Relaxed structures from a DFT study of the reaction H(g) + Cl* → HCl(g) (abstraction by a radical) at a surface Si atom on Cl-covered Si0.5Ge0.5(001)-2×1, strained to the lattice of Si (−2.0%)

They can include metastable forms and reference structures, such as a clean host or a free molecule. Learned potentials proposed many of the starting structures, and made any amorphous part.

A slab (Cl16Ge55H32Si57), relaxed in r2SCAN+rVV10 with the first 64 atoms held:
160
Lattice="15.3748 0 0 0 15.3748 0 0 0 27.5" pbc="T T F"
H 1.922 0.803 6.033
H 5.766 0.766 6
H 9.609 0.803 6.033
H 13.453 0.766 6
H 1.922 3.04 6.033
H 9.609 3.04 6.033
H 5.766 3.078 6
H 13.453 3.078 6
H 1.922 4.647 6.033
H 5.766 4.647 6.033
H 9.609 4.61 6
H 13.453 4.61 6
H 1.922 6.884 6.033
H 5.766 6.884 6.033
H 9.609 6.921 6
H 13.453 6.921 6
H 1.922 8.453 6
H 5.766 8.453 6
H 9.609 8.453 6
H 13.453 8.491 6.033
H 13.453 10.728 6.033
H 1.922 10.765 6
H 5.766 10.765 6
H 9.609 10.765 6
H 1.922 12.335 6.033
H 5.766 12.335 6.033
H 9.609 12.297 6
H 13.453 12.335 6.033
H 1.922 14.571 6.033
H 5.766 14.571 6.033
H 9.609 14.609 6
H 13.453 14.571 6.033
Si 1.922 1.922 7.018
Ge 5.766 1.922 7.018
Si 9.609 1.922 7.018
Ge 13.453 1.922 7.018
Si 1.922 5.766 7.018
Si 5.766 5.766 7.018
Ge 9.609 5.766 7.018
Ge 13.453 5.766 7.018
Ge 1.922 9.609 7.018
Ge 5.766 9.609 7.018
Ge 9.609 9.609 7.018
Si 13.453 9.609 7.018
Si 1.922 13.453 7.018
Si 5.766 13.453 7.018
Ge 9.609 13.453 7.018
Si 13.453 13.453 7.018
Si 0 1.922 8.424
Ge 3.844 1.922 8.424
Si 7.687 1.922 8.424
Ge 11.531 1.922 8.424
Ge 0 5.766 8.424
Si 3.844 5.766 8.424
Ge 7.687 5.766 8.424
Ge 11.531 5.766 8.424
Ge 0 9.609 8.424
Si 3.844 9.609 8.424
Si 7.687 9.609 8.424
Si 11.531 9.609 8.424
Ge 0 13.453 8.424
Ge 3.844 13.453 8.424
Si 7.687 13.453 8.424
Si 11.531 13.453 8.424
Si 7.691 0.002 9.783
Si 15.344 0.029 9.813
Ge 7.661 3.818 9.832
Si 11.577 3.842 9.828
Ge 15.319 3.814 9.842
Si 3.862 3.869 9.786
Ge 3.84 7.691 9.814
Ge 7.688 7.715 9.842
Ge 11.548 7.719 9.844
Si 15.371 7.689 9.818
Ge 3.849 11.499 9.839
Si 7.696 11.528 9.782
Si 11.536 11.53 9.78
Si 15.362 11.528 9.824
Ge 3.837 0 9.869
Ge 11.559 15.344 9.86
Si 1.891 7.716 11.148
Si 9.614 11.533 11.117
Si 1.867 0.023 11.166
Ge 1.95 3.822 11.16
Ge 9.642 3.813 11.176
Si 9.617 7.726 11.192
Si 1.89 11.505 11.156
Si 9.577 15.362 11.16
Si 13.491 0.003 11.285
Ge 5.721 3.848 11.292
Si 13.421 3.817 11.292
Ge 5.758 7.701 11.314
Ge 13.498 7.707 11.298
Ge 5.812 11.517 11.281
Ge 13.443 11.536 11.261
Ge 5.809 15.37 11.285
Si 1.926 1.901 12.533
Si 9.601 1.877 12.523
Ge 1.912 5.8 12.525
Ge 9.624 5.793 12.545
Si 1.907 9.607 12.502
Si 9.608 9.642 12.497
Ge 1.901 13.448 12.506
Si 9.591 13.438 12.474
Si 13.445 1.91 12.674
Ge 13.485 5.737 12.745
Si 13.488 9.624 12.723
Si 13.485 13.474 12.682
Ge 5.732 1.92 12.768
Ge 5.765 5.771 12.776
Ge 5.773 9.615 12.804
Ge 5.79 13.442 12.77
Si 3.716 1.908 14.038
Ge 11.468 1.94 14.012
Ge 0.046 1.966 14.012
Si 0.088 9.605 13.993
Si 3.705 9.588 14.018
Si 7.828 9.624 14.035
Ge 11.475 9.571 14.004
Si 0.042 13.406 14.012
Si 3.751 13.44 14.022
Si 7.824 13.428 14.023
Ge 11.472 13.459 13.961
Ge 7.78 1.884 14.07
Si 0.097 5.78 14.059
Ge 3.751 5.818 14.11
Ge 7.779 5.811 14.12
Ge 11.48 5.778 14.113
Si 0.621 11.51 15.249
Ge 3.084 3.823 15.31
Si 10.896 3.834 15.325
Si 0.641 3.878 15.303
Si 0.669 7.712 15.257
Si 3.08 7.745 15.312
Si 10.831 7.706 15.324
Si 8.427 7.756 15.318
Ge 3.073 11.524 15.253
Si 8.372 11.531 15.271
Ge 10.817 11.527 15.269
Ge 0.639 15.341 15.277
Si 8.366 15.313 15.3
Ge 3.138 15.351 15.293
Ge 10.807 15.368 15.291
Ge 8.455 3.833 15.355
Cl 11.628 3.773 17.236
Cl 15.295 3.856 17.219
Cl 15.287 7.732 17.168
Cl 3.765 7.785 17.244
Cl 7.693 7.795 17.234
Cl 7.624 11.542 17.178
Cl 15.274 11.501 17.164
Cl 7.637 15.29 17.21
Cl 3.838 3.791 17.33
Cl 11.533 7.767 17.25
Cl 3.815 11.523 17.281
Cl 11.563 11.561 17.292
Cl 11.557 15.335 17.31
Cl 3.882 15.351 17.312
Cl 15.268 15.355 17.296
Cl 7.729 3.807 17.387

A slab (Cl15Ge55H32Si57, net moment 1 μB), relaxed in r2SCAN+rVV10 with the first 64 atoms held:
159
Lattice="15.3748 0 0 0 15.3748 0 0 0 27.5" pbc="T T F"
H 1.922 0.803 6.033
H 5.766 0.766 6
H 9.609 0.803 6.033
H 13.453 0.766 6
H 1.922 3.04 6.033
H 9.609 3.04 6.033
H 5.766 3.078 6
H 13.453 3.078 6
H 1.922 4.647 6.033
H 5.766 4.647 6.033
H 9.609 4.61 6
H 13.453 4.61 6
H 1.922 6.884 6.033
H 5.766 6.884 6.033
H 9.609 6.921 6
H 13.453 6.921 6
H 1.922 8.453 6
H 5.766 8.453 6
H 9.609 8.453 6
H 13.453 8.491 6.033
H 13.453 10.728 6.033
H 1.922 10.765 6
H 5.766 10.765 6
H 9.609 10.765 6
H 1.922 12.335 6.033
H 5.766 12.335 6.033
H 9.609 12.297 6
H 13.453 12.335 6.033
H 1.922 14.571 6.033
H 5.766 14.571 6.033
H 9.609 14.609 6
H 13.453 14.571 6.033
Si 1.922 1.922 7.018
Ge 5.766 1.922 7.018
Si 9.609 1.922 7.018
Ge 13.453 1.922 7.018
Si 1.922 5.766 7.018
Si 5.766 5.766 7.018
Ge 9.609 5.766 7.018
Ge 13.453 5.766 7.018
Ge 1.922 9.609 7.018
Ge 5.766 9.609 7.018
Ge 9.609 9.609 7.018
Si 13.453 9.609 7.018
Si 1.922 13.453 7.018
Si 5.766 13.453 7.018
Ge 9.609 13.453 7.018
Si 13.453 13.453 7.018
Si 0 1.922 8.424
Ge 3.844 1.922 8.424
Si 7.687 1.922 8.424
Ge 11.531 1.922 8.424
Ge 0 5.766 8.424
Si 3.844 5.766 8.424
Ge 7.687 5.766 8.424
Ge 11.531 5.766 8.424
Ge 0 9.609 8.424
Si 3.844 9.609 8.424
Si 7.687 9.609 8.424
Si 11.531 9.609 8.424
Ge 0 13.453 8.424
Ge 3.844 13.453 8.424
Si 7.687 13.453 8.424
Si 11.531 13.453 8.424
Si 7.691 0.002 9.783
Si 15.343 0.029 9.812
Ge 7.663 3.817 9.832
Si 11.578 3.842 9.828
Ge 15.318 3.814 9.841
Si 3.863 3.869 9.787
Ge 3.839 7.691 9.814
Ge 7.689 7.715 9.842
Ge 11.545 7.719 9.846
Si 15.369 7.689 9.818
Ge 3.851 11.499 9.839
Si 7.698 11.528 9.781
Si 11.539 11.531 9.778
Si 15.363 11.528 9.823
Ge 3.837 0 9.87
Ge 11.557 15.344 9.861
Si 1.889 7.716 11.147
Si 9.617 11.536 11.113
Si 1.866 0.023 11.165
Ge 1.949 3.821 11.159
Ge 9.643 3.812 11.176
Si 9.614 7.725 11.197
Si 1.89 11.505 11.155
Si 9.575 15.361 11.163
Si 13.49 0.003 11.284
Ge 5.723 3.848 11.293
Si 13.421 3.818 11.294
Ge 5.758 7.701 11.312
Ge 13.497 7.707 11.299
Ge 5.815 11.517 11.28
Ge 13.445 11.535 11.261
Ge 5.809 15.37 11.286
Si 1.925 1.901 12.532
Si 9.599 1.877 12.525
Ge 1.908 5.799 12.523
Ge 9.623 5.792 12.55
Si 1.906 9.608 12.501
Si 9.611 9.646 12.493
Ge 1.9 13.448 12.505
Si 9.588 13.436 12.475
Si 13.444 1.91 12.673
Ge 13.481 5.738 12.749
Si 13.487 9.624 12.725
Si 13.484 13.474 12.682
Ge 5.732 1.92 12.769
Ge 5.766 5.773 12.776
Ge 5.777 9.614 12.802
Ge 5.791 13.442 12.77
Si 3.715 1.907 14.037
Ge 11.467 1.941 14.011
Ge 0.045 1.966 14.012
Si 0.089 9.604 13.994
Si 3.708 9.59 14.012
Si 7.832 9.614 14.03
Ge 11.473 9.572 14.004
Si 0.041 13.406 14.012
Si 3.75 13.44 14.02
Si 7.822 13.424 14.03
Ge 11.471 13.459 13.96
Ge 7.779 1.882 14.075
Si 0.097 5.782 14.062
Ge 3.749 5.816 14.104
Ge 7.774 5.817 14.131
Ge 11.477 5.781 14.119
Si 0.622 11.51 15.248
Ge 3.073 11.523 15.25
Ge 3.083 3.823 15.307
Si 10.895 3.834 15.326
Si 0.64 3.878 15.303
Si 0.677 7.713 15.26
Si 3.089 7.745 15.305
Si 10.819 7.71 15.327
Si 8.431 7.761 15.313
Si 8.372 11.519 15.267
Ge 10.817 11.528 15.267
Ge 0.639 15.341 15.276
Si 8.367 15.31 15.303
Ge 3.138 15.35 15.291
Ge 10.808 15.368 15.29
Ge 8.454 3.835 15.354
Cl 11.628 3.768 17.236
Cl 15.296 3.856 17.219
Cl 15.311 7.733 17.178
Cl 3.804 7.784 17.228
Cl 11.58 7.771 17.234
Cl 7.631 11.474 17.179
Cl 15.277 11.501 17.164
Cl 7.642 15.279 17.215
Cl 3.84 3.792 17.327
Cl 3.816 11.524 17.278
Cl 11.563 11.565 17.291
Cl 11.561 15.335 17.309
Cl 3.885 15.351 17.31
Cl 15.27 15.354 17.297
Cl 7.732 3.839 17.39
